Relaxed structures: In0.9375Ga0.0625As/In0.3125Ga0.6875Sb on In0.875Al0.125As(001)

Each layer is strained to the substrate's lattice, and an alloy is one quasirandom cell.

A superlattice of the two layers (As24Ga16In32Sb24), relaxed in r2SCAN:
96
Lattice="8.5334 0 0 0 8.5334 0 0 0 37.5804" pbc="T T T"
In 0.028 8.515 0.73
In 0.029 4.283 0.792
In 4.242 4.282 0.801
In 4.242 8.515 0.79
As 6.417 0.003 2.26
As 6.405 4.265 2.285
As 2.119 8.529 2.328
As 2.132 4.271 2.354
In 6.405 2.127 3.814
In 6.406 6.407 3.802
In 2.13 2.127 3.879
In 2.131 6.407 3.861
As 4.285 6.404 5.345
As 4.296 2.132 5.38
As 8.506 2.133 5.386
As 8.518 6.402 5.351
In 4.297 4.287 6.894
In 8.504 4.287 6.894
In 4.297 8.515 6.894
In 8.504 8.515 6.894
As 2.132 0.001 8.37
As 2.131 4.267 8.376
As 6.403 4.368 8.475
As 6.401 8.435 8.469
In 2.127 2.13 9.893
In 6.405 2.131 9.889
In 2.128 6.405 9.891
Ga 6.404 6.406 9.89
As 4.369 6.407 11.302
As 8.429 6.416 11.324
As 4.27 2.13 11.392
As 8.528 2.119 11.416
In 4.297 4.292 12.863
In 8.501 4.291 12.876
In 4.295 8.512 12.88
In 8.499 8.511 12.933
As 2.138 4.282 14.347
As 6.393 4.271 14.431
As 2.157 8.523 14.4
As 6.369 8.532 14.483
In 2.16 2.16 15.899
In 2.158 6.378 15.905
In 6.368 2.158 15.982
In 6.367 6.378 15.987
As 0.024 2.134 17.425
As 0.031 6.398 17.415
As 4.236 2.243 17.535
As 4.224 6.299 17.525
In 0.04 4.274 18.94
In 0.049 8.525 18.935
In 4.222 8.531 18.948
Ga 4.221 4.281 18.961
Sb 6.315 4.34 20.53
Sb 6.406 8.453 20.616
Sb 2.21 4.261 20.674
Sb 2.131 0.011 20.763
In 6.393 2.154 22.214
Ga 2.146 6.38 22.24
Ga 6.386 6.373 22.171
Ga 2.152 2.157 22.267
Sb 8.503 6.382 23.741
Sb 4.296 6.394 23.758
Sb 0.075 2.142 23.868
Sb 4.201 2.132 23.886
Ga 4.278 4.302 25.345
Ga 8.521 4.302 25.347
Ga 4.277 8.49 25.343
Ga 8.52 8.49 25.346
Sb 2.135 4.357 26.834
Sb 6.396 4.269 26.905
Sb 2.146 8.43 26.853
Sb 6.382 8.531 26.925
In 2.153 2.138 28.478
Ga 6.372 2.149 28.473
Ga 2.157 6.38 28.458
Ga 6.379 6.386 28.468
Sb 0.016 6.398 29.941
Sb 4.253 6.326 30.033
Sb 8.436 2.124 30.064
Sb 4.354 2.224 30.155
In 0.011 4.307 31.742
Ga 4.266 4.318 31.735
In 0.013 8.482 31.752
In 4.264 8.5 31.75
Sb 2.228 4.271 33.413
Sb 6.313 4.382 33.363
Sb 2.14 0.004 33.521
Sb 6.404 8.417 33.472
Ga 2.164 2.165 35.012
In 6.389 2.164 35.011
Ga 2.156 6.375 35.011
Ga 6.379 6.367 35.061
Sb 0.014 6.366 36.54
Sb 0.102 2.163 36.609
Sb 4.253 6.393 36.588
Sb 4.182 2.138 36.654
